Relaxed structures from a DFT study of an adlayer of atomic H on Co/Si-terminated CoSi2(110)

They can include metastable forms and reference structures, such as a clean host or a free molecule. Learned potentials proposed many of the starting structures, and made any amorphous part.

A slab (Co30H21Si60), relaxed in rev-vdW-DF2 with the first 54 atoms held:
111
Lattice="11.3475 0 0 -3.7825 10.6985 0 0 0 22.5" pbc="T T F"
Co 0 0 6
Si 6.935 0.446 6
Si 9.456 1.337 6
Co 5.043 1.783 6
Si 0.63 2.229 6
Si 3.152 3.12 6
Co -1.261 3.566 6
Si 5.674 4.012 6
Si 8.195 4.904 6
Co 3.783 5.349 6
Si -0.63 5.795 6
Si 1.891 6.687 6
Co -2.522 7.132 6
Si 4.413 7.578 6
Si 6.935 8.47 6
Co 2.522 8.915 6
Si -1.891 9.361 6
Si 0.63 10.253 6
Si 1.261 0.446 7.891
Co 8.195 0.892 7.891
Si 3.783 1.337 7.891
Si 6.304 2.229 7.891
Co 1.891 2.675 7.891
Si 8.826 3.12 7.891
Si 0 4.012 7.891
Co 6.935 4.458 7.891
Si 2.522 4.904 7.891
Si 5.043 5.795 7.891
Co 0.63 6.241 7.891
Si 7.565 6.687 7.891
Si -1.261 7.578 7.891
Co 5.674 8.024 7.891
Si 1.261 8.47 7.891
Si 3.782 9.361 7.891
Co -0.63 9.807 7.891
Si 6.304 10.253 7.891
Co 0 0 9.783
Si 6.935 0.446 9.783
Si 9.456 1.337 9.783
Co 5.043 1.783 9.783
Si 0.63 2.229 9.783
Si 3.152 3.12 9.783
Co -1.261 3.566 9.783
Si 5.674 4.012 9.783
Si 8.195 4.904 9.783
Co 3.783 5.349 9.783
Si -0.63 5.795 9.783
Si 1.891 6.687 9.783
Co -2.522 7.132 9.783
Si 4.413 7.578 9.783
Si 6.935 8.47 9.783
Co 2.522 8.915 9.783
Si -1.891 9.361 9.783
Si 0.63 10.253 9.783
Si 1.274 0.443 11.65
Si 3.768 1.336 11.605
Si 6.271 2.256 11.647
Si 2.482 4.929 11.627
Si 7.557 6.687 11.629
Si 6.275 10.269 11.617
Co 8.164 0.897 11.721
Co 1.882 2.669 11.732
Si 8.862 3.089 11.66
Si -0.008 3.991 11.68
Co 6.968 4.449 11.695
Si 5.048 5.78 11.672
Co 0.572 6.266 11.733
Si -1.326 7.593 11.671
Co 5.671 8.01 11.731
Si 1.303 8.456 11.685
Si 3.777 9.33 11.678
Co -0.623 9.773 11.704
Si 6.837 0.464 13.425
Si 3.277 3.149 13.415
Si 8.234 4.872 13.406
Si -0.732 5.834 13.446
Si 7.02 8.555 13.424
Si 0.698 10.256 13.398
Co 0.003 0.009 13.48
Co 5.006 1.729 13.542
Si 5.661 4.001 13.545
Co 3.769 5.331 13.501
Si 9.482 1.344 13.562
Si 0.626 2.205 13.631
Si 1.906 6.672 13.583
Si 4.413 7.517 13.637
Si -1.902 9.37 13.555
Co -1.255 3.598 13.716
Co 8.703 7.091 13.726
Co 2.557 8.906 13.732
H 2.976 4.384 14.55
H 6.736 9.788 14.54
H 6.221 1.494 14.619
H 3.821 2.049 14.608
H 8.761 3.815 14.594
H -0.449 4.651 14.606
H 7.957 5.988 14.605
H -1.281 6.875 14.637
H 1.209 9.207 14.598
H 3.371 10.007 14.584
H 0.742 0.638 14.659
H 4.446 5.974 14.708
H 7.886 7.795 14.833
H 5.276 7.923 14.843
H 8.828 1.09 14.906
H 1.416 2.631 14.867
H 6.314 4.144 14.908
H 1.237 6.425 14.923
H -1.25 9.486 14.918
H -0.898 2.848 14.951
H 2.931 8.184 14.982

A slab (Co30H24Si60), relaxed in rev-vdW-DF2 with the first 54 atoms held:
114
Lattice="11.3475 0 0 -3.7825 10.6985 0 0 0 22.5" pbc="T T F"
Co 0 0 6
Si 6.935 0.446 6
Si 9.456 1.337 6
Co 5.043 1.783 6
Si 0.63 2.229 6
Si 3.152 3.12 6
Co -1.261 3.566 6
Si 5.674 4.012 6
Si 8.195 4.904 6
Co 3.783 5.349 6
Si -0.63 5.795 6
Si 1.891 6.687 6
Co -2.522 7.132 6
Si 4.413 7.578 6
Si 6.935 8.47 6
Co 2.522 8.915 6
Si -1.891 9.361 6
Si 0.63 10.253 6
Si 1.261 0.446 7.891
Co 8.195 0.892 7.891
Si 3.783 1.337 7.891
Si 6.304 2.229 7.891
Co 1.891 2.675 7.891
Si 8.826 3.12 7.891
Si 0 4.012 7.891
Co 6.935 4.458 7.891
Si 2.522 4.904 7.891
Si 5.043 5.795 7.891
Co 0.63 6.241 7.891
Si 7.565 6.687 7.891
Si -1.261 7.578 7.891
Co 5.674 8.024 7.891
Si 1.261 8.47 7.891
Si 3.782 9.361 7.891
Co -0.63 9.807 7.891
Si 6.304 10.253 7.891
Co 0 0 9.783
Si 6.935 0.446 9.783
Si 9.456 1.337 9.783
Co 5.043 1.783 9.783
Si 0.63 2.229 9.783
Si 3.152 3.12 9.783
Co -1.261 3.566 9.783
Si 5.674 4.012 9.783
Si 8.195 4.904 9.783
Co 3.783 5.349 9.783
Si -0.63 5.795 9.783
Si 1.891 6.687 9.783
Co -2.522 7.132 9.783
Si 4.413 7.578 9.783
Si 6.935 8.47 9.783
Co 2.522 8.915 9.783
Si -1.891 9.361 9.783
Si 0.63 10.253 9.783
Si 1.28 0.468 11.601
Si 3.772 1.355 11.614
Si 2.485 4.926 11.594
Si 5.022 5.758 11.629
Si 7.619 6.711 11.638
Si -1.283 7.615 11.646
Si 1.261 8.447 11.643
Co 8.155 0.88 11.75
Si 6.269 2.26 11.67
Co 1.891 2.688 11.709
Si 8.854 3.089 11.672
Si -0.016 3.978 11.664
Co 6.96 4.468 11.732
Co 0.596 6.245 11.706
Si 3.765 9.317 11.701
Co -0.636 9.81 11.688
Si 6.291 10.262 11.664
Co 5.691 7.982 11.864
H 5.939 7.35 13.206
Si 6.821 0.462 13.449
Si 3.229 3.196 13.403
Si 8.252 4.952 13.422
Si -0.682 5.763 13.397
Si 0.629 10.293 13.373
Co 0.051 0.123 13.472
Co 3.738 5.336 13.471
Si 9.472 1.347 13.61
Si 0.655 2.285 13.606
Si 5.65 4.044 13.565
Si 1.855 6.66 13.579
Si -1.893 9.445 13.577
Co 4.924 1.778 13.721
Co -1.264 3.587 13.744
Co -2.443 7.152 13.697
Si 4.18 7.527 13.665
Si 7.135 8.638 13.65
Co 2.377 8.954 13.707
H 2.931 4.422 14.535
H 10.397 0.076 14.619
H 0.957 0.561 14.598
H 4.137 0.704 14.589
H 6.269 1.524 14.624
H 8.755 3.893 14.608
H -0.417 4.625 14.613
H 4.598 5.805 14.622
H 7.982 6.13 14.565
H -1.15 6.851 14.585
H 1.092 9.22 14.587
H 3.251 9.985 14.609
H 8.62 1.165 14.869
H 4.25 2.508 14.876
H 1.423 2.689 14.867
H 6.305 4.155 14.926
H 1.205 6.34 14.914
H -1.148 9.679 14.884
H 10.323 2.796 14.984
H -2.619 7.896 14.968
H 4.785 7.959 14.961
H 2.523 8.172 14.96
H 6.518 8.433 14.996

A slab (Co30H24Si60), relaxed in rev-vdW-DF2 with the first 54 atoms held:
114
Lattice="11.3475 0 0 -3.7825 10.6985 0 0 0 22.5" pbc="T T F"
Co 0 0 6
Si 6.935 0.446 6
Si 9.456 1.337 6
Co 5.043 1.783 6
Si 0.63 2.229 6
Si 3.152 3.12 6
Co -1.261 3.566 6
Si 5.674 4.012 6
Si 8.195 4.904 6
Co 3.783 5.349 6
Si -0.63 5.795 6
Si 1.891 6.687 6
Co -2.522 7.132 6
Si 4.413 7.578 6
Si 6.935 8.47 6
Co 2.522 8.915 6
Si -1.891 9.361 6
Si 0.63 10.253 6
Si 1.261 0.446 7.891
Co 8.195 0.892 7.891
Si 3.783 1.337 7.891
Si 6.304 2.229 7.891
Co 1.891 2.675 7.891
Si 8.826 3.12 7.891
Si 0 4.012 7.891
Co 6.935 4.458 7.891
Si 2.522 4.904 7.891
Si 5.043 5.795 7.891
Co 0.63 6.241 7.891
Si 7.565 6.687 7.891
Si -1.261 7.578 7.891
Co 5.674 8.024 7.891
Si 1.261 8.47 7.891
Si 3.782 9.361 7.891
Co -0.63 9.807 7.891
Si 6.304 10.253 7.891
Co 0 0 9.783
Si 6.935 0.446 9.783
Si 9.456 1.337 9.783
Co 5.043 1.783 9.783
Si 0.63 2.229 9.783
Si 3.152 3.12 9.783
Co -1.261 3.566 9.783
Si 5.674 4.012 9.783
Si 8.195 4.904 9.783
Co 3.783 5.349 9.783
Si -0.63 5.795 9.783
Si 1.891 6.687 9.783
Co -2.522 7.132 9.783
Si 4.413 7.578 9.783
Si 6.935 8.47 9.783
Co 2.522 8.915 9.783
Si -1.891 9.361 9.783
Si 0.63 10.253 9.783
Si 1.278 0.476 11.598
Si 3.79 1.36 11.639
Si 8.801 3.119 11.634
Si -0.027 3.979 11.648
Si 2.494 4.934 11.595
Si 7.618 6.712 11.625
Si -1.251 7.613 11.628
Si 6.291 10.226 11.628
Si 6.269 2.247 11.714
Co 1.889 2.694 11.698
Si 4.976 5.747 11.652
Co 0.595 6.228 11.701
Si 1.251 8.466 11.666
Si 3.74 9.331 11.739
Co -0.637 9.822 11.667
Co 8.169 0.873 11.752
Co 6.923 4.482 11.754
Co 5.664 7.956 11.856
H 5.903 7.299 13.188
Si 9.591 1.361 13.413
Si 3.189 3.191 13.392
Si 8.195 5.06 13.449
Si -0.659 5.703 13.41
Co 0.065 0.078 13.461
Si 0.616 2.291 13.535
Co 3.699 5.322 13.526
Si 7.131 8.584 13.534
Si -1.886 9.482 13.515
Si 0.554 10.315 13.497
Si 6.919 0.528 13.632
Si 5.64 4.102 13.631
Si 1.824 6.662 13.58
Co 9.947 3.59 13.689
Co -2.333 7.229 13.699
Si 4.163 7.525 13.701
Co 2.362 8.931 13.696
Co 4.954 1.752 13.753
H 10.146 0.257 14.526
H 3.621 2.096 14.576
H 8.721 4.014 14.625
H 2.875 4.4 14.554
H -0.447 4.545 14.62
H 8.015 6.236 14.598
H -1.129 6.757 14.614
H 1.111 9.139 14.597
H 3.183 9.841 14.639
H -0.688 10.02 14.636
H -2.665 10.686 14.611
H 5.77 2.695 14.661
H 9.658 2.479 14.756
H 4.349 5.913 14.755
H -2.12 8.252 14.833
H 7.687 1.021 14.864
H 1.149 2.631 14.911
H 6.384 4.594 14.883
H 1.153 6.362 14.911
H 4.855 7.986 14.947
H 6.66 8.376 14.941
H 5.147 1.026 15.04
H 2.564 8.242 14.996

A slab (Co30H24Si60), relaxed in rev-vdW-DF2 with the first 54 atoms held:
114
Lattice="11.3475 0 0 -3.7825 10.6985 0 0 0 22.5" pbc="T T F"
Co 0 0 6
Si 6.935 0.446 6
Si 9.456 1.337 6
Co 5.043 1.783 6
Si 0.63 2.229 6
Si 3.152 3.12 6
Co -1.261 3.566 6
Si 5.674 4.012 6
Si 8.195 4.904 6
Co 3.783 5.349 6
Si -0.63 5.795 6
Si 1.891 6.687 6
Co -2.522 7.132 6
Si 4.413 7.578 6
Si 6.935 8.47 6
Co 2.522 8.915 6
Si -1.891 9.361 6
Si 0.63 10.253 6
Si 1.261 0.446 7.891
Co 8.195 0.892 7.891
Si 3.783 1.337 7.891
Si 6.304 2.229 7.891
Co 1.891 2.675 7.891
Si 8.826 3.12 7.891
Si 0 4.012 7.891
Co 6.935 4.458 7.891
Si 2.522 4.904 7.891
Si 5.043 5.795 7.891
Co 0.63 6.241 7.891
Si 7.565 6.687 7.891
Si -1.261 7.578 7.891
Co 5.674 8.024 7.891
Si 1.261 8.47 7.891
Si 3.782 9.361 7.891
Co -0.63 9.807 7.891
Si 6.304 10.253 7.891
Co 0 0 9.783
Si 6.935 0.446 9.783
Si 9.456 1.337 9.783
Co 5.043 1.783 9.783
Si 0.63 2.229 9.783
Si 3.152 3.12 9.783
Co -1.261 3.566 9.783
Si 5.674 4.012 9.783
Si 8.195 4.904 9.783
Co 3.783 5.349 9.783
Si -0.63 5.795 9.783
Si 1.891 6.687 9.783
Co -2.522 7.132 9.783
Si 4.413 7.578 9.783
Si 6.935 8.47 9.783
Co 2.522 8.915 9.783
Si -1.891 9.361 9.783
Si 0.63 10.253 9.783
Si 1.282 0.468 11.595
Si 3.77 1.373 11.629
Si -0.002 4.004 11.64
Si 2.485 4.918 11.6
Si 5.029 5.742 11.639
Si 7.62 6.701 11.646
Si -1.282 7.62 11.644
Si 1.265 8.458 11.644
Si 6.259 2.26 11.675
Co 1.888 2.692 11.661
Si 8.87 3.088 11.675
Co 6.976 4.455 11.749
Co 0.606 6.259 11.7
Si 3.764 9.316 11.701
Co -0.632 9.819 11.697
Si 6.296 10.262 11.666
Co 8.154 0.882 11.758
Co 5.696 7.982 11.871
H 5.94 7.348 13.211
Si 6.815 0.458 13.445
Si 8.289 4.915 13.438
Si -0.664 5.789 13.395
Si 0.626 10.317 13.385
Co 0.049 0.131 13.476
Si 0.658 2.268 13.517
Si 3.133 3.163 13.489
Co 3.715 5.313 13.479
Si 9.463 1.362 13.598
Si 5.634 4.042 13.585
Si 1.856 6.663 13.586
Si -1.894 9.434 13.574
Co -2.443 7.136 13.696
Si 4.174 7.514 13.65
Si 7.141 8.641 13.667
Co 2.373 8.96 13.711
Co 4.913 1.805 13.759
Co -1.156 3.598 13.771
H 10.367 0.038 14.597
H 4.104 0.733 14.606
H 0.895 0.823 14.58
H 6.269 1.523 14.614
H 1.853 2.712 14.624
H 8.831 3.881 14.631
H 2.938 4.524 14.592
H -0.366 4.675 14.623
H 4.614 5.719 14.622
H 8.009 6.108 14.57
H -1.145 6.871 14.585
H 1.089 9.237 14.594
H 3.262 9.992 14.609
H 8.667 1.284 14.895
H 6.348 4.211 14.915
H 1.172 6.358 14.91
H -1.213 9.688 14.908
H 4.488 2.54 14.993
H -0.694 2.859 14.994
H -2.666 7.858 14.97
H 4.769 7.914 14.961
H 2.501 8.169 14.961
H 6.505 8.431 15.004

A slab (Co30H24Si60), relaxed in rev-vdW-DF2 with the first 54 atoms held:
114
Lattice="11.3475 0 0 -3.7825 10.6985 0 0 0 22.5" pbc="T T F"
Co 0 0 6
Si 6.935 0.446 6
Si 9.456 1.337 6
Co 5.043 1.783 6
Si 0.63 2.229 6
Si 3.152 3.12 6
Co -1.261 3.566 6
Si 5.674 4.012 6
Si 8.195 4.904 6
Co 3.783 5.349 6
Si -0.63 5.795 6
Si 1.891 6.687 6
Co -2.522 7.132 6
Si 4.413 7.578 6
Si 6.935 8.47 6
Co 2.522 8.915 6
Si -1.891 9.361 6
Si 0.63 10.253 6
Si 1.261 0.446 7.891
Co 8.195 0.892 7.891
Si 3.783 1.337 7.891
Si 6.304 2.229 7.891
Co 1.891 2.675 7.891
Si 8.826 3.12 7.891
Si 0 4.012 7.891
Co 6.935 4.458 7.891
Si 2.522 4.904 7.891
Si 5.043 5.795 7.891
Co 0.63 6.241 7.891
Si 7.565 6.687 7.891
Si -1.261 7.578 7.891
Co 5.674 8.024 7.891
Si 1.261 8.47 7.891
Si 3.782 9.361 7.891
Co -0.63 9.807 7.891
Si 6.304 10.253 7.891
Co 0 0 9.783
Si 6.935 0.446 9.783
Si 9.456 1.337 9.783
Co 5.043 1.783 9.783
Si 0.63 2.229 9.783
Si 3.152 3.12 9.783
Co -1.261 3.566 9.783
Si 5.674 4.012 9.783
Si 8.195 4.904 9.783
Co 3.783 5.349 9.783
Si -0.63 5.795 9.783
Si 1.891 6.687 9.783
Co -2.522 7.132 9.783
Si 4.413 7.578 9.783
Si 6.935 8.47 9.783
Co 2.522 8.915 9.783
Si -1.891 9.361 9.783
Si 0.63 10.253 9.783
Si 1.305 0.433 11.597
Si 2.478 4.883 11.574
Si 7.548 6.733 11.643
Si -1.251 7.62 11.63
Si 3.733 9.333 11.649
Si 6.34 10.273 11.622
Co 8.204 0.86 11.691
Si 3.827 1.376 11.677
Si 6.322 2.241 11.66
Co 1.896 2.663 11.749
Si 8.798 3.095 11.651
Si -0.04 3.952 11.685
Co 6.902 4.471 11.69
Si 5.025 5.808 11.668
Co 0.616 6.199 11.722
Si 1.274 8.414 11.67
Co -0.594 9.829 11.727
Co 5.647 8.062 11.839
H 5.482 8.609 13.236
Si 8.161 4.988 13.414
Si -0.715 5.704 13.417
Si 0.718 10.303 13.416
Co 0.067 0.083 13.452
Si 7.019 0.359 13.48
Si 0.558 2.275 13.542
Co 3.692 5.216 13.459
Co -2.441 7.082 13.502
Si 9.518 1.278 13.557
Si 3.225 3.022 13.559
Si 5.619 4.036 13.582
Si 1.853 6.588 13.613
Si 4.22 7.385 13.639
Si 7.214 8.562 13.643
Si -1.86 9.386 13.62
Co 5.235 1.748 13.693
Co 9.887 3.532 13.697
Co 2.474 8.873 13.703
H 1.151 0.317 14.499
H 2.61 4.929 14.48
H 7.971 6.234 14.545
H -1.236 6.922 14.539
H 10.397 0.09 14.623
H 4.311 0.736 14.608
H 6.446 1.417 14.65
H 8.641 3.942 14.609
H -0.543 4.603 14.617
H 1.196 9.201 14.591
H 3.39 9.821 14.604
H 8.422 0.801 14.655
H 4.59 5.177 14.687
H 6.551 4.45 14.756
H 2.842 2.546 14.923
H 9.763 2.527 14.853
H 5.241 2.708 14.86
H 0.896 2.76 14.915
H 1.061 6.433 14.905
H -1.119 9.455 14.945
H 4.906 7.534 14.96
H 2.646 8.129 14.979
H 6.631 8.309 14.999

A slab (Co30H29Si60), relaxed in rev-vdW-DF2 with the first 54 atoms held:
119
Lattice="11.3475 0 0 -3.7825 10.6985 0 0 0 22.5" pbc="T T F"
Co 0 0 6
Si 6.935 0.446 6
Si 9.456 1.337 6
Co 5.043 1.783 6
Si 0.63 2.229 6
Si 3.152 3.12 6
Co -1.261 3.566 6
Si 5.674 4.012 6
Si 8.195 4.904 6
Co 3.783 5.349 6
Si -0.63 5.795 6
Si 1.891 6.687 6
Co -2.522 7.132 6
Si 4.413 7.578 6
Si 6.935 8.47 6
Co 2.522 8.915 6
Si -1.891 9.361 6
Si 0.63 10.253 6
Si 1.261 0.446 7.891
Co 8.195 0.892 7.891
Si 3.783 1.337 7.891
Si 6.304 2.229 7.891
Co 1.891 2.675 7.891
Si 8.826 3.12 7.891
Si 0 4.012 7.891
Co 6.935 4.458 7.891
Si 2.522 4.904 7.891
Si 5.043 5.795 7.891
Co 0.63 6.241 7.891
Si 7.565 6.687 7.891
Si -1.261 7.578 7.891
Co 5.674 8.024 7.891
Si 1.261 8.47 7.891
Si 3.782 9.361 7.891
Co -0.63 9.807 7.891
Si 6.304 10.253 7.891
Co 0 0 9.783
Si 6.935 0.446 9.783
Si 9.456 1.337 9.783
Co 5.043 1.783 9.783
Si 0.63 2.229 9.783
Si 3.152 3.12 9.783
Co -1.261 3.566 9.783
Si 5.674 4.012 9.783
Si 8.195 4.904 9.783
Co 3.783 5.349 9.783
Si -0.63 5.795 9.783
Si 1.891 6.687 9.783
Co -2.522 7.132 9.783
Si 4.413 7.578 9.783
Si 6.935 8.47 9.783
Co 2.522 8.915 9.783
Si -1.891 9.361 9.783
Si 0.63 10.253 9.783
Si 3.835 1.34 11.597
Si 6.319 2.24 11.615
Si 8.813 3.077 11.636
Si 5.023 5.759 11.632
Si 7.606 6.696 11.609
Si -1.273 7.604 11.552
Si 1.278 8.529 11.631
Si 6.318 10.23 11.641
Si 1.184 0.437 11.652
Co 8.184 0.847 11.713
Si -0.024 3.961 11.675
Co 6.924 4.471 11.711
Si 2.546 4.947 11.681
Si 3.784 9.31 11.656
Co 1.914 2.68 11.806
Co 0.627 6.278 11.837
Co 5.679 7.968 11.816
Co -0.665 9.867 11.764
H 0.321 7.185 12.964
H -1.651 8.285 13.038
H 6.06 7.498 13.216
H 2.125 2.257 13.289
Si 3.491 3.207 13.331
Si 6.899 0.397 13.417
Si 8.211 4.945 13.378
Si -0.742 5.621 13.427
Si 0.667 10.325 13.418
Co 11.274 0.062 13.565
Si 9.358 1.301 13.613
Si 0.385 2.248 13.65
Si 5.838 4.032 13.64
Co -2.427 7.048 13.615
Si 4.264 7.599 13.586
Co 5.159 1.831 13.7
Co 9.911 3.53 13.741
Co 3.828 5.356 13.717
Si 1.971 6.632 13.72
Co 2.41 8.911 13.716
Si 7.29 8.579 13.767
Si -1.746 10.43 14.202
H 6.257 10.464 14.388
H 3.01 4.198 14.546
H 7.984 6.115 14.539
H 4.475 0.787 14.636
H 6.447 1.545 14.581
H 8.662 3.888 14.615
H -0.519 4.529 14.643
H 5.088 5.284 14.59
H -1.176 6.762 14.579
H 1.127 9.237 14.596
H 3.297 9.952 14.606
H 2.514 1.058 14.714
H -2.608 8.016 14.739
H 8.511 1.057 14.875
H 1.063 2.645 14.932
H 6.636 4.086 14.944
H 4.828 7.975 14.914
H 0.335 0.168 15.012
H 4.632 2.46 14.952
H 9.966 2.71 14.986
H 3.625 6.006 15.031
H 1.191 6.244 14.955
H 2.478 8.145 14.99
H 6.567 8.25 15.044
H -1.415 9.481 15.319

A slab (Co30H29Si60), relaxed in rev-vdW-DF2 with the first 54 atoms held:
119
Lattice="11.3475 0 0 -3.7825 10.6985 0 0 0 22.5" pbc="T T F"
Co 0 0 6
Si 6.935 0.446 6
Si 9.456 1.337 6
Co 5.043 1.783 6
Si 0.63 2.229 6
Si 3.152 3.12 6
Co -1.261 3.566 6
Si 5.674 4.012 6
Si 8.195 4.904 6
Co 3.783 5.349 6
Si -0.63 5.795 6
Si 1.891 6.687 6
Co -2.522 7.132 6
Si 4.413 7.578 6
Si 6.935 8.47 6
Co 2.522 8.915 6
Si -1.891 9.361 6
Si 0.63 10.253 6
Si 1.261 0.446 7.891
Co 8.195 0.892 7.891
Si 3.783 1.337 7.891
Si 6.304 2.229 7.891
Co 1.891 2.675 7.891
Si 8.826 3.12 7.891
Si 0 4.012 7.891
Co 6.935 4.458 7.891
Si 2.522 4.904 7.891
Si 5.043 5.795 7.891
Co 0.63 6.241 7.891
Si 7.565 6.687 7.891
Si -1.261 7.578 7.891
Co 5.674 8.024 7.891
Si 1.261 8.47 7.891
Si 3.782 9.361 7.891
Co -0.63 9.807 7.891
Si 6.304 10.253 7.891
Co 0 0 9.783
Si 6.935 0.446 9.783
Si 9.456 1.337 9.783
Co 5.043 1.783 9.783
Si 0.63 2.229 9.783
Si 3.152 3.12 9.783
Co -1.261 3.566 9.783
Si 5.674 4.012 9.783
Si 8.195 4.904 9.783
Co 3.783 5.349 9.783
Si -0.63 5.795 9.783
Si 1.891 6.687 9.783
Co -2.522 7.132 9.783
Si 4.413 7.578 9.783
Si 6.935 8.47 9.783
Co 2.522 8.915 9.783
Si -1.891 9.361 9.783
Si 0.63 10.253 9.783
Si 1.283 0.473 11.552
Si 6.275 2.245 11.623
Si 8.837 3.162 11.65
Si 2.511 4.919 11.633
Si 5.036 5.725 11.601
Si 7.663 6.748 11.637
Si -1.227 7.653 11.564
Si 3.825 9.343 11.628
Si 6.243 10.249 11.59
Co 8.171 0.939 11.715
Si 3.811 1.367 11.654
Si -0.056 4.068 11.668
Co 0.632 6.266 11.718
Si 1.299 8.477 11.692
Co 6.991 4.502 11.844
Co 5.778 7.986 11.818
Co -0.628 9.848 11.774
Co 1.893 2.708 11.857
H -0.45 1.466 12.344
H 1.955 1.914 13.121
H 7.353 3.798 13.107
H 5.962 7.45 13.248
Si 6.87 0.356 13.373
Co 11.122 0.45 13.4
Si -0.713 5.963 13.407
Si 4.267 7.369 13.351
Co 3.737 5.285 13.514
Co 5.086 1.665 13.603
Si 5.57 3.927 13.595
Si 1.864 6.62 13.648
Si 7.116 8.872 13.616
Si -1.989 9.913 13.632
Si 0.709 10.082 13.579
Si 9.164 1.604 13.722
Si 0.325 2.675 13.695
Si 3.27 3.106 13.702
Si 8.046 5.594 13.743
Co -2.252 7.635 13.725
Co 2.729 8.898 13.697
Co 9.762 3.894 13.781
H -0.886 7.25 14.44
H 10.075 0.182 14.483
H 6.376 1.507 14.494
H 4.602 6.21 14.529
H 4.038 8.482 14.537
H 4.309 0.784 14.585
H 0.495 1.188 14.582
H 6.817 5.801 14.579
H 8.578 4.35 14.742
H 3.028 4.726 14.726
H -0.676 4.887 14.673
H 1.925 8.036 14.715
H 2.929 9.95 14.813
H -1.502 10.68 14.826
H 4.803 2.283 14.913
H 0.993 3.317 14.864
H 1.106 6.165 14.899
H 8.494 6.963 14.932
H -2.028 8.584 14.877
H 6.441 8.583 14.93
H 0.227 9.46 14.856
H 8.381 1.363 15.009
H 2.71 2.602 14.995
H 9.897 3.031 14.999
H 6.176 4.03 14.962

A slab (Co30H29Si60), relaxed in rev-vdW-DF2 with the first 54 atoms held:
119
Lattice="11.3475 0 0 -3.7825 10.6985 0 0 0 22.5" pbc="T T F"
Co 0 0 6
Si 6.935 0.446 6
Si 9.456 1.337 6
Co 5.043 1.783 6
Si 0.63 2.229 6
Si 3.152 3.12 6
Co -1.261 3.566 6
Si 5.674 4.012 6
Si 8.195 4.904 6
Co 3.783 5.349 6
Si -0.63 5.795 6
Si 1.891 6.687 6
Co -2.522 7.132 6
Si 4.413 7.578 6
Si 6.935 8.47 6
Co 2.522 8.915 6
Si -1.891 9.361 6
Si 0.63 10.253 6
Si 1.261 0.446 7.891
Co 8.195 0.892 7.891
Si 3.783 1.337 7.891
Si 6.304 2.229 7.891
Co 1.891 2.675 7.891
Si 8.826 3.12 7.891
Si 0 4.012 7.891
Co 6.935 4.458 7.891
Si 2.522 4.904 7.891
Si 5.043 5.795 7.891
Co 0.63 6.241 7.891
Si 7.565 6.687 7.891
Si -1.261 7.578 7.891
Co 5.674 8.024 7.891
Si 1.261 8.47 7.891
Si 3.782 9.361 7.891
Co -0.63 9.807 7.891
Si 6.304 10.253 7.891
Co 0 0 9.783
Si 6.935 0.446 9.783
Si 9.456 1.337 9.783
Co 5.043 1.783 9.783
Si 0.63 2.229 9.783
Si 3.152 3.12 9.783
Co -1.261 3.566 9.783
Si 5.674 4.012 9.783
Si 8.195 4.904 9.783
Co 3.783 5.349 9.783
Si -0.63 5.795 9.783
Si 1.891 6.687 9.783
Co -2.522 7.132 9.783
Si 4.413 7.578 9.783
Si 6.935 8.47 9.783
Co 2.522 8.915 9.783
Si -1.891 9.361 9.783
Si 0.63 10.253 9.783
Si 3.817 1.309 11.632
Si 6.264 2.266 11.639
Si 2.537 4.949 11.637
Si 5.019 5.805 11.636
Si 7.606 6.739 11.635
Si -1.262 7.579 11.598
Si 1.199 8.43 11.582
Si 3.802 9.37 11.612
Si 1.188 0.389 11.728
Co 8.165 0.897 11.75
Si 8.817 3.122 11.663
Si -0.032 3.961 11.676
Co 6.899 4.486 11.724
Co 0.633 6.202 11.703
Co -0.649 9.82 11.657
Si 6.335 10.293 11.688
Co 1.916 2.676 11.8
Co 5.672 8.027 11.809
H 1.875 10.151 12.614
H -1.351 8.929 12.717
H 2.165 2.084 13.176
H 5.985 7.614 13.244
Si 6.8 0.555 13.45
Si 3.366 3.336 13.383
Si 8.208 4.991 13.405
Si -0.688 5.735 13.374
Co -2.41 7.046 13.539
Si 4.149 7.757 13.547
Si 0.417 2.308 13.64
Si 5.759 4.091 13.621
Si 1.796 6.728 13.588
Co 2.177 9.04 13.609
Co 11.231 0.137 13.676
Si 9.335 1.385 13.665
Co 4.982 1.902 13.696
Co 9.953 3.609 13.746
Co 3.75 5.519 13.678
Si 7.338 8.614 13.742
Si -0.123 10.396 13.76
H 6.157 10.393 14.32
H -2.43 8.288 14.41
H 2.886 4.429 14.529
H 5.013 5.379 14.546
H -1.174 6.891 14.524
H 0.815 9.331 14.531
H 6.261 1.693 14.626
H 8.684 3.932 14.618
H -0.498 4.635 14.608
H 7.986 6.154 14.566
H 3.045 10.097 14.582
H 4.473 0.801 14.681
H 4.101 2.527 14.809
H 2.196 8.135 14.806
H 4.682 8.308 14.831
H 8.487 1.211 14.931
H 1.165 2.729 14.878
H 6.521 4.122 14.943
H 1.105 6.349 14.894
H 10.103 2.864 15.028
H 3.672 6.231 14.974
H 6.649 8.189 15.017
H 0.02 0.339 15.191
Si -2.071 10.601 15.17
H 2.078 1.064 16.055
H -2.128 9.436 16.118
